Relaxed surfaces of SnF4 (I4/mmm)

Miller indices refer to the conventional cell with roughly a = 4.0 Å, c = 7.9 Å. A slab's termination, or an adsorbate's site, needn't be the most stable one. Unless it was free, the lattice is the bulk crystal's, which may come from another functional.

A (001) slab (8 F and 2 Sn atoms), relaxed in RPBE:
10
Lattice="4.1168 0 0 0 4.1168 0 0 0 22.0454" pbc="T T F"
F 0 0 6.382
Sn 0 0 8.288
F 2.058 0 8.286
F 0 2.058 8.286
F 0 0 10.194
F 2.058 2.058 11.852
F 2.058 0 13.759
F 0 2.058 13.759
Sn 2.058 2.058 13.758
F 2.058 2.058 15.664

A (001) slab with H added as an adsorbate (16 F, 1 H and 4 Sn atoms, net moment 0.1 μB), relaxed in RPBE with the first 12 atoms held:
21
Lattice="4.1168 4.1168 0 -4.1168 4.1168 0 0 0 22.0454" pbc="T T F"
F 0 0 5.132
F 0 4.117 5.132
Sn 0 0 7.038
F 0 2.058 7.036
F -2.058 4.117 7.036
Sn 0 4.117 7.038
F 2.058 4.117 7.036
F 0 6.175 7.036
F 0 0 8.944
F 0 4.117 8.944
F -2.058 2.058 10.602
F 2.058 2.058 10.602
F -0.023 1.377 12.361
Sn -2.073 6.086 12.526
Sn 2.104 6.077 12.524
F -1.581 3.985 12.704
F 1.575 4.087 12.71
F 0.107 6.477 12.894
F -1.576 1.921 14.479
H -0.034 1.944 14.849
F 0.935 1.971 14.944
